Relaxed structures from a DFT study of SiHCl3 adsorbed on bare NiAl(110)

They can include metastable forms and reference structures, such as a clean host or a free molecule. Learned potentials proposed many of the starting structures, and made any amorphous part.

A slab (Al32Cl3HNi32Si), relaxed in r2SCAN+rVV10 with the first 32 atoms held:
69
Lattice="11.4299 0 0 -5.7149 8.0822 0 0 0 27" pbc="T T F"
Al 1.429 0 5
Al 4.286 0 5
Al 7.144 0 5
Al 10.001 0 5
Ni 0 2.021 5
Ni 2.857 2.021 5
Ni 5.715 2.021 5
Ni 8.572 2.021 5
Al -1.429 4.041 5
Al 1.429 4.041 5
Al 4.286 4.041 5
Al 7.144 4.041 5
Ni -2.857 6.062 5
Ni 0 6.062 5
Ni 2.857 6.062 5
Ni 5.715 6.062 5
Ni 0 0 7.021
Ni 2.857 0 7.021
Ni 5.715 0 7.021
Ni 8.572 0 7.021
Al -1.429 2.021 7.021
Al 1.429 2.021 7.021
Al 4.286 2.021 7.021
Al 7.144 2.021 7.021
Ni -2.857 4.041 7.021
Ni 0 4.041 7.021
Ni 2.857 4.041 7.021
Ni 5.715 4.041 7.021
Al -4.286 6.062 7.021
Al -1.429 6.062 7.021
Al 1.429 6.062 7.021
Al 4.286 6.062 7.021
Al 1.429 0 9.043
Al 4.286 0 9.042
Al 7.144 0.001 9.043
Al 10.001 0.001 9.042
Ni 0 2.02 9.013
Ni 2.858 2.02 9.012
Ni 5.716 2.02 9.014
Ni 8.573 2.021 9.015
Al -1.429 4.042 9.042
Al 1.429 4.042 9.041
Al 4.287 4.041 9.042
Al 7.145 4.041 9.042
Ni -2.857 6.062 9.015
Ni 0 6.062 9.014
Ni 2.858 6.062 9.012
Ni 5.716 6.062 9.013
Ni 0 0.002 10.947
Ni 2.858 0.001 10.947
Ni 5.715 -0.001 10.948
Ni 8.573 0.001 10.948
Ni -2.857 4.042 10.949
Ni 0.002 4.042 10.945
Ni 2.855 4.042 10.945
Ni 5.716 4.042 10.946
Al -1.429 2.022 11.142
Al 1.43 2.021 11.14
Al 4.287 2.02 11.139
Al 7.143 2.021 11.143
Al -4.287 6.063 11.144
Al -1.43 6.063 11.142
Al 1.43 6.063 11.14
Al 4.287 6.064 11.138
Cl 1.09 2.165 14.77
Cl 3.798 4.089 14.752
Cl 0.783 5.478 14.838
Si 1.903 3.899 15.454
H 1.925 3.869 16.92

A slab (Al32Cl3HNi32Si), relaxed in r2SCAN+rVV10 with the first 32 atoms held:
69
Lattice="11.4299 0 0 -5.7149 8.0822 0 0 0 27" pbc="T T F"
Al 1.429 0 5
Al 4.286 0 5
Al 7.144 0 5
Al 10.001 0 5
Ni 0 2.021 5
Ni 2.857 2.021 5
Ni 5.715 2.021 5
Ni 8.572 2.021 5
Al -1.429 4.041 5
Al 1.429 4.041 5
Al 4.286 4.041 5
Al 7.144 4.041 5
Ni -2.857 6.062 5
Ni 0 6.062 5
Ni 2.857 6.062 5
Ni 5.715 6.062 5
Ni 0 0 7.021
Ni 2.857 0 7.021
Ni 5.715 0 7.021
Ni 8.572 0 7.021
Al -1.429 2.021 7.021
Al 1.429 2.021 7.021
Al 4.286 2.021 7.021
Al 7.144 2.021 7.021
Ni -2.857 4.041 7.021
Ni 0 4.041 7.021
Ni 2.857 4.041 7.021
Ni 5.715 4.041 7.021
Al -4.286 6.062 7.021
Al -1.429 6.062 7.021
Al 1.429 6.062 7.021
Al 4.286 6.062 7.021
Al 1.428 0 9.042
Al 4.287 0 9.041
Al 7.143 0 9.044
Al 10.001 0 9.043
Ni -0.001 2.021 9.014
Ni 2.857 2.021 9.013
Ni 5.715 2.022 9.012
Ni 8.573 2.021 9.013
Al -1.428 4.041 9.042
Al 1.428 4.041 9.042
Al 4.286 4.042 9.042
Al 7.143 4.042 9.041
Ni -2.857 6.061 9.013
Ni 0.001 6.061 9.013
Ni 2.857 6.062 9.014
Ni 5.714 6.062 9.014
Ni 0 0 10.947
Ni 2.86 0 10.944
Ni 8.571 0.001 10.947
Ni -2.859 4.042 10.946
Ni 0 4.041 10.948
Ni 2.856 4.041 10.946
Ni 5.715 4.041 10.948
Ni 5.711 0 10.951
Al -1.429 2.021 11.144
Al 1.427 2.02 11.139
Al 4.286 2.023 11.138
Al 7.144 2.023 11.139
Al -4.288 6.063 11.138
Al -1.429 6.06 11.138
Al 1.429 6.06 11.14
Al 4.285 6.062 11.143
Cl 6.101 0.01 14.707
Cl 3.219 1.653 14.814
Cl -2.472 6.406 14.806
Si -1.505 8.076 15.444
H -1.459 8.072 16.91

A slab (Al32Cl3HNi32Si), relaxed in r2SCAN+rVV10 with the first 32 atoms held:
69
Lattice="11.4299 0 0 -5.7149 8.0822 0 0 0 27" pbc="T T F"
Al 1.429 0 5
Al 4.286 0 5
Al 7.144 0 5
Al 10.001 0 5
Ni 0 2.021 5
Ni 2.857 2.021 5
Ni 5.715 2.021 5
Ni 8.572 2.021 5
Al -1.429 4.041 5
Al 1.429 4.041 5
Al 4.286 4.041 5
Al 7.144 4.041 5
Ni -2.857 6.062 5
Ni 0 6.062 5
Ni 2.857 6.062 5
Ni 5.715 6.062 5
Ni 0 0 7.021
Ni 2.857 0 7.021
Ni 5.715 0 7.021
Ni 8.572 0 7.021
Al -1.429 2.021 7.021
Al 1.429 2.021 7.021
Al 4.286 2.021 7.021
Al 7.144 2.021 7.021
Ni -2.857 4.041 7.021
Ni 0 4.041 7.021
Ni 2.857 4.041 7.021
Ni 5.715 4.041 7.021
Al -4.286 6.062 7.021
Al -1.429 6.062 7.021
Al 1.429 6.062 7.021
Al 4.286 6.062 7.021
Al 1.429 0 9.044
Al 4.285 0 9.042
Al 7.144 0 9.042
Al 10.001 0 9.043
Ni 0 2.021 9.013
Ni 2.857 2.021 9.013
Ni 5.715 2.021 9.013
Ni 8.573 2.021 9.014
Al -1.429 4.041 9.042
Al 1.429 4.042 9.041
Al 4.285 4.042 9.042
Al 7.144 4.041 9.041
Ni -2.858 6.062 9.013
Ni 0 6.062 9.013
Ni 2.857 6.062 9.014
Ni 5.715 6.062 9.013
Ni 0.001 0.001 10.948
Ni 5.712 0.001 10.944
Ni 8.571 0.001 10.948
Ni -2.858 4.042 10.947
Ni 0.001 4.043 10.945
Ni 2.857 4.042 10.947
Ni 5.716 4.041 10.945
Ni 2.86 0.001 10.954
Al -1.428 2.022 11.143
Al 1.428 2.024 11.138
Al 4.286 2.024 11.14
Al 7.145 2.021 11.141
Al -1.428 6.06 11.14
Al 1.43 6.063 11.143
Al 4.286 6.062 11.143
Al 7.143 6.06 11.137
H 2.613 0.026 13.87
Cl 4.846 1.622 14.736
Cl -0.966 6.379 14.723
Si -2.076 8.075 14.921
Cl 2.766 0.012 16.752

A slab (Al32Cl3HNi32Si), relaxed in r2SCAN+rVV10 with the first 32 atoms held:
69
Lattice="11.4299 0 0 -5.7149 8.0822 0 0 0 27" pbc="T T F"
Al 1.429 0 5
Al 4.286 0 5
Al 7.144 0 5
Al 10.001 0 5
Ni 0 2.021 5
Ni 2.857 2.021 5
Ni 5.715 2.021 5
Ni 8.572 2.021 5
Al -1.429 4.041 5
Al 1.429 4.041 5
Al 4.286 4.041 5
Al 7.144 4.041 5
Ni -2.857 6.062 5
Ni 0 6.062 5
Ni 2.857 6.062 5
Ni 5.715 6.062 5
Ni 0 0 7.021
Ni 2.857 0 7.021
Ni 5.715 0 7.021
Ni 8.572 0 7.021
Al -1.429 2.021 7.021
Al 1.429 2.021 7.021
Al 4.286 2.021 7.021
Al 7.144 2.021 7.021
Ni -2.857 4.041 7.021
Ni 0 4.041 7.021
Ni 2.857 4.041 7.021
Ni 5.715 4.041 7.021
Al -4.286 6.062 7.021
Al -1.429 6.062 7.021
Al 1.429 6.062 7.021
Al 4.286 6.062 7.021
Al 1.429 0.001 9.041
Al 4.287 0 9.042
Al 7.143 0 9.041
Al 10.001 0.002 9.041
Ni -0.001 2.022 9.013
Ni 2.858 2.021 9.014
Ni 5.716 2.021 9.012
Ni 8.573 2.022 9.013
Al -1.429 4.042 9.043
Al 1.429 4.042 9.042
Al 4.288 4.042 9.042
Al 7.143 4.042 9.043
Ni -2.857 6.062 9.014
Ni 0 6.062 9.015
Ni 2.858 6.063 9.013
Ni 5.715 6.063 9.013
Ni 0 0.001 10.946
Ni 2.856 0.002 10.946
Ni 5.716 0.001 10.947
Ni 8.573 0 10.944
Ni -2.859 4.042 10.948
Ni 0.002 4.042 10.948
Ni 2.86 4.041 10.945
Ni 5.713 4.041 10.953
Al -1.429 2.021 11.143
Al 1.427 2.021 11.14
Al 4.287 2.018 11.139
Al 7.145 2.019 11.138
Al -4.286 6.064 11.138
Al -1.429 6.063 11.143
Al 1.429 6.062 11.143
Al 4.286 6.064 11.141
H 5.924 3.933 13.926
Cl 4.034 5.966 14.685
Cl 3.475 2.687 14.784
Si 4.892 4.137 14.951
Cl 5.719 4.057 16.802

A slab (Al32Cl3HNi32Si), relaxed in r2SCAN+rVV10 with the first 32 atoms held:
69
Lattice="11.4299 0 0 -5.7149 8.0822 0 0 0 27" pbc="T T F"
Al 1.429 0 5
Al 4.286 0 5
Al 7.144 0 5
Al 10.001 0 5
Ni 0 2.021 5
Ni 2.857 2.021 5
Ni 5.715 2.021 5
Ni 8.572 2.021 5
Al -1.429 4.041 5
Al 1.429 4.041 5
Al 4.286 4.041 5
Al 7.144 4.041 5
Ni -2.857 6.062 5
Ni 0 6.062 5
Ni 2.857 6.062 5
Ni 5.715 6.062 5
Ni 0 0 7.021
Ni 2.857 0 7.021
Ni 5.715 0 7.021
Ni 8.572 0 7.021
Al -1.429 2.021 7.021
Al 1.429 2.021 7.021
Al 4.286 2.021 7.021
Al 7.144 2.021 7.021
Ni -2.857 4.041 7.021
Ni 0 4.041 7.021
Ni 2.857 4.041 7.021
Ni 5.715 4.041 7.021
Al -4.286 6.062 7.021
Al -1.429 6.062 7.021
Al 1.429 6.062 7.021
Al 4.286 6.062 7.021
Al 4.292 0.01 9.028
Al 7.136 0.024 9.02
Al 9.992 0.013 9.025
Ni 0.001 2.033 9.026
Ni 2.851 2.018 8.996
Ni 5.709 2.048 9.043
Al -1.42 4.045 9.028
Al 1.431 4.044 8.997
Al 4.283 4.052 9.048
Ni 0.005 6.071 9.027
Ni 2.839 6.073 9.014
Al -4.272 8.079 9.009
Ni 8.588 2.055 9.057
Al 7.137 4.054 9.063
Ni -2.83 6.037 9.055
Ni 5.706 6.071 9.085
Ni 0.023 0.021 10.883
Ni 5.715 0.007 10.938
Ni 8.555 0.017 10.921
Ni 0.049 4.048 10.897
Ni 2.794 4.046 10.905
Ni -2.861 8.073 10.927
Ni -2.797 4.039 11.023
Ni 5.674 4.009 10.99
Al 1.449 2.011 11.136
Al 4.252 1.999 11.123
Al 7.143 2.013 11.112
Al -4.264 6.082 11.127
Al 4.235 6.115 11.147
Al -1.406 1.989 11.215
Al -1.407 6.089 11.2
Al 1.432 6.082 11.158
Cl 5.537 5.321 12.991
Si -2.535 3.98 13.184
Cl -1.325 2.308 13.831
Cl -1.468 5.631 14.003
H 7.792 3.858 14.165

A slab (Al32Cl3HNi32Si), relaxed in r2SCAN+rVV10 with the first 32 atoms held:
69
Lattice="11.4299 0 0 -5.7149 8.0822 0 0 0 27" pbc="T T F"
Al 1.429 0 5
Al 4.286 0 5
Al 7.144 0 5
Al 10.001 0 5
Ni 0 2.021 5
Ni 2.857 2.021 5
Ni 5.715 2.021 5
Ni 8.572 2.021 5
Al -1.429 4.041 5
Al 1.429 4.041 5
Al 4.286 4.041 5
Al 7.144 4.041 5
Ni -2.857 6.062 5
Ni 0 6.062 5
Ni 2.857 6.062 5
Ni 5.715 6.062 5
Ni 0 0 7.021
Ni 2.857 0 7.021
Ni 5.715 0 7.021
Ni 8.572 0 7.021
Al -1.429 2.021 7.021
Al 1.429 2.021 7.021
Al 4.286 2.021 7.021
Al 7.144 2.021 7.021
Ni -2.857 4.041 7.021
Ni 0 4.041 7.021
Ni 2.857 4.041 7.021
Ni 5.715 4.041 7.021
Al -4.286 6.062 7.021
Al -1.429 6.062 7.021
Al 1.429 6.062 7.021
Al 4.286 6.062 7.021
Al 1.427 0.008 9.02
Ni -0.017 2.019 9.005
Ni 8.574 1.992 9.02
Al -1.447 4.034 9.011
Al 1.428 4.019 9.035
Al 4.29 4.033 9.025
Al 7.156 4.034 9.009
Ni -2.87 6.063 8.995
Ni 5.724 6.052 9.015
Al 1.432 8.059 9.031
Ni 2.876 2.039 9.071
Ni 5.71 1.999 9.053
Ni 2.86 6.033 9.105
Ni 0.001 6.055 9.057
Al -1.427 8.075 9.055
Al 4.282 8.069 9.051
Ni -2.852 4.035 10.94
Ni -0.068 4.017 10.914
Ni 5.752 4.039 10.896
Ni -5.69 8.071 10.941
Ni -2.894 8.076 10.934
Ni 5.716 0.017 10.976
Ni 8.587 0.001 10.969
Ni 2.891 4.024 11.037
Al 1.402 2.011 11.109
Al 10.003 2 11.148
Al 7.165 2.081 11.063
Al 1.405 5.937 11.106
Al -1.48 6.049 11.097
Al -4.274 6.051 11.14
Al 4.342 6.06 11.146
Al 4.286 1.987 11.218
Cl 1.36 7.423 12.868
Si 3.166 4.007 13.195
Cl 4.286 2.273 13.852
Cl 4.32 5.609 13.987
H 2.057 3.963 14.177

A slab (Al32Cl3HNi32Si), relaxed in rev-vdW-DF2 with the first 32 atoms held:
69
Lattice="11.5225 0 0 -5.7612 8.1476 0 0 0 27.2187" pbc="T T F"
Al 1.441 0 5.04
Al 4.321 0 5.04
Al 7.202 0 5.04
Al 10.082 0 5.04
Ni 0 2.037 5.04
Ni 2.88 2.037 5.04
Ni 5.761 2.037 5.04
Ni 8.641 2.037 5.04
Al -1.441 4.074 5.04
Al 1.441 4.074 5.04
Al 4.321 4.074 5.04
Al 7.202 4.074 5.04
Ni -2.88 6.111 5.04
Ni 0 6.111 5.04
Ni 2.88 6.111 5.04
Ni 5.761 6.111 5.04
Ni 0 0 7.078
Ni 2.88 0 7.078
Ni 5.761 0 7.078
Ni 8.641 0 7.078
Al -1.441 2.037 7.078
Al 1.441 2.037 7.078
Al 4.321 2.037 7.078
Al 7.202 2.037 7.078
Ni -2.88 4.074 7.078
Ni 0 4.074 7.078
Ni 2.88 4.074 7.078
Ni 5.761 4.074 7.078
Al -4.321 6.111 7.078
Al -1.441 6.111 7.078
Al 1.441 6.111 7.078
Al 4.321 6.111 7.078
Al 1.439 0 9.117
Al 4.321 0 9.115
Al 7.202 0 9.118
Al 10.082 0 9.118
Ni -0.001 2.038 9.083
Ni 2.88 2.038 9.082
Ni 5.762 2.038 9.081
Ni 8.642 2.038 9.083
Al -1.44 4.074 9.119
Al 1.44 4.074 9.118
Al 4.321 4.074 9.119
Al 7.201 4.074 9.118
Ni -2.881 6.111 9.082
Ni 0.001 6.111 9.081
Ni 2.881 6.111 9.083
Ni 5.761 6.111 9.084
Ni 0 0 11.042
Ni 2.882 0 11.035
Ni 5.758 0.001 11.038
Ni 8.642 0.001 11.04
Ni -2.881 4.075 11.04
Ni 0 4.074 11.042
Ni 2.88 4.073 11.041
Ni 5.761 4.074 11.042
Al -1.441 2.038 11.245
Al 1.439 2.037 11.241
Al 4.321 2.038 11.239
Al 7.202 2.038 11.239
Al -4.322 6.112 11.241
Al -1.439 6.11 11.239
Al 1.44 6.11 11.241
Al 4.319 6.111 11.244
Cl 6.492 0.026 14.852
Cl 3.547 1.605 14.911
Cl -2.105 6.404 14.884
Si -1.186 8.105 15.559
H -1.17 8.092 17.035

A slab (Al32Cl3HNi32Si), relaxed in vdW-DF2 with the first 32 atoms held:
69
Lattice="11.7522 0 0 -5.8761 8.3101 0 0 0 27.7614" pbc="T T F"
Al 1.469 0 5.141
Al 4.407 0 5.141
Al 7.346 0 5.141
Al 10.283 0 5.141
Ni 0 2.078 5.141
Ni 2.938 2.078 5.141
Ni 5.876 2.078 5.141
Ni 8.814 2.078 5.141
Al -1.469 4.155 5.141
Al 1.469 4.155 5.141
Al 4.407 4.155 5.141
Al 7.346 4.155 5.141
Ni -2.938 6.233 5.141
Ni 0 6.233 5.141
Ni 2.938 6.233 5.141
Ni 5.876 6.233 5.141
Ni 0 0 7.219
Ni 2.938 0 7.219
Ni 5.876 0 7.219
Ni 8.814 0 7.219
Al -1.469 2.078 7.219
Al 1.469 2.078 7.219
Al 4.407 2.078 7.219
Al 7.346 2.078 7.219
Ni -2.938 4.155 7.219
Ni 0 4.155 7.219
Ni 2.938 4.155 7.219
Ni 5.876 4.155 7.219
Al -4.407 6.233 7.219
Al -1.469 6.233 7.219
Al 1.469 6.233 7.219
Al 4.407 6.233 7.219
Al 1.467 0 9.311
Al 4.408 0 9.308
Al 7.346 0 9.312
Al 10.283 0 9.313
Ni -0.001 2.078 9.253
Ni 2.937 2.078 9.251
Ni 5.877 2.079 9.25
Ni 8.815 2.078 9.253
Al -1.469 4.155 9.312
Al 1.469 4.155 9.312
Al 4.407 4.155 9.312
Al 7.345 4.155 9.312
Ni -2.939 6.232 9.251
Ni 0.001 6.232 9.25
Ni 2.938 6.232 9.253
Ni 5.875 6.232 9.253
Ni 0 0 11.281
Ni 2.94 0 11.274
Ni 5.873 0 11.277
Ni 8.814 0 11.281
Ni -2.939 4.156 11.28
Ni 0 4.155 11.281
Ni 2.937 4.155 11.28
Ni 5.876 4.155 11.281
Al -1.469 2.078 11.478
Al 1.468 2.077 11.476
Al 4.407 2.079 11.469
Al 7.345 2.078 11.475
Al -4.408 6.233 11.474
Al -1.468 6.231 11.469
Al 1.469 6.232 11.476
Al 4.406 6.232 11.478
Cl 3.626 1.732 15.32
Cl -2.335 6.66 15.316
Cl 0.627 8.28 15.275
Si 4.566 0.016 15.985
H 4.582 0.013 17.448

A slab (Al32Cl3HNi32Si), relaxed in rev-vdW-DF2 with the first 32 atoms held:
69
Lattice="11.5225 0 0 -5.7612 8.1476 0 0 0 27.2187" pbc="T T F"
Al 1.441 0 5.04
Al 4.321 0 5.04
Al 7.202 0 5.04
Al 10.082 0 5.04
Ni 0 2.037 5.04
Ni 2.88 2.037 5.04
Ni 5.761 2.037 5.04
Ni 8.641 2.037 5.04
Al -1.441 4.074 5.04
Al 1.441 4.074 5.04
Al 4.321 4.074 5.04
Al 7.202 4.074 5.04
Ni -2.88 6.111 5.04
Ni 0 6.111 5.04
Ni 2.88 6.111 5.04
Ni 5.761 6.111 5.04
Ni 0 0 7.078
Ni 2.88 0 7.078
Ni 5.761 0 7.078
Ni 8.641 0 7.078
Al -1.441 2.037 7.078
Al 1.441 2.037 7.078
Al 4.321 2.037 7.078
Al 7.202 2.037 7.078
Ni -2.88 4.074 7.078
Ni 0 4.074 7.078
Ni 2.88 4.074 7.078
Ni 5.761 4.074 7.078
Al -4.321 6.111 7.078
Al -1.441 6.111 7.078
Al 1.441 6.111 7.078
Al 4.321 6.111 7.078
Al 1.435 0.009 9.09
Ni -0.014 2.04 9.072
Ni 5.759 2.018 9.134
Ni 8.648 2.021 9.067
Ni 2.89 2.059 9.141
Al -1.464 4.072 9.085
Al 1.443 4.066 9.107
Al 4.324 4.064 9.114
Al 7.211 4.059 9.086
Ni -2.91 6.117 9.057
Ni 5.765 6.099 9.089
Al -1.439 8.143 9.127
Al 1.436 8.129 9.124
Al 4.343 8.14 9.079
Ni 0.003 6.105 9.159
Ni 2.901 6.089 9.168
Ni 8.736 0 10.974
Ni -0.064 4.059 10.984
Ni 5.811 4.065 10.992
Ni 8.634 4.063 11.033
Ni -5.755 8.143 11.025
Ni -2.93 8.145 11.016
Ni 5.744 0.012 11.085
Ni 2.89 4.061 11.129
Al 1.407 2.031 11.205
Al 7.24 2.044 11.196
Al -1.512 6.09 11.181
Al 1.452 6.052 11.239
Al 7.204 6.105 11.249
Al 4.322 2.011 11.312
Al 10.083 2.033 11.26
Al 4.364 6.111 11.298
Cl 0.693 7.092 13.155
Si 3.118 4.032 13.308
Cl 4.301 2.313 13.952
Cl 4.275 5.682 14.068
H 2.027 3.975 14.323

A slab (Al32Cl3HNi32Si), relaxed in vdW-DF2 with the first 32 atoms held:
69
Lattice="11.7522 0 0 -5.8761 8.3101 0 0 0 27.7614" pbc="T T F"
Al 1.469 0 5.141
Al 4.407 0 5.141
Al 7.346 0 5.141
Al 10.283 0 5.141
Ni 0 2.078 5.141
Ni 2.938 2.078 5.141
Ni 5.876 2.078 5.141
Ni 8.814 2.078 5.141
Al -1.469 4.155 5.141
Al 1.469 4.155 5.141
Al 4.407 4.155 5.141
Al 7.346 4.155 5.141
Ni -2.938 6.233 5.141
Ni 0 6.233 5.141
Ni 2.938 6.233 5.141
Ni 5.876 6.233 5.141
Ni 0 0 7.219
Ni 2.938 0 7.219
Ni 5.876 0 7.219
Ni 8.814 0 7.219
Al -1.469 2.078 7.219
Al 1.469 2.078 7.219
Al 4.407 2.078 7.219
Al 7.346 2.078 7.219
Ni -2.938 4.155 7.219
Ni 0 4.155 7.219
Ni 2.938 4.155 7.219
Ni 5.876 4.155 7.219
Al -4.407 6.233 7.219
Al -1.469 6.233 7.219
Al 1.469 6.233 7.219
Al 4.407 6.233 7.219
Ni -0.01 2.078 9.235
Ni 8.822 2.067 9.234
Ni -2.962 6.234 9.221
Ni 5.883 6.22 9.243
Al 1.462 0.006 9.282
Ni 2.957 2.101 9.321
Ni 5.873 2.086 9.255
Al 1.485 4.146 9.336
Al 7.361 4.143 9.273
Al -1.488 4.158 9.276
Al 4.397 4.153 9.322
Al -1.481 8.302 9.277
Al 1.475 8.301 9.31
Al 4.424 8.3 9.273
Ni 0.025 6.223 9.352
Ni 2.927 6.202 9.355
Ni 5.816 0 11.215
Ni -0.082 4.132 11.221
Ni 5.948 4.14 11.215
Ni -2.968 8.307 11.236
Ni 3.014 8.307 11.22
Ni 8.801 4.137 11.265
Ni -5.865 8.305 11.262
Al 7.37 2.05 11.435
Al 1.432 2.072 11.417
Al -1.545 6.219 11.427
Al 4.461 6.236 11.444
Al 10.275 2.066 11.496
Ni 2.979 4.134 11.454
Al -4.401 6.228 11.485
Al 4.436 2.031 11.565
Al 1.473 6.203 11.61
Si 3.195 4.012 13.719
Cl 0.959 6.723 13.736
Cl 4.354 2.145 14.194
H 2.07 3.819 14.661
Cl 4.4 5.484 14.689
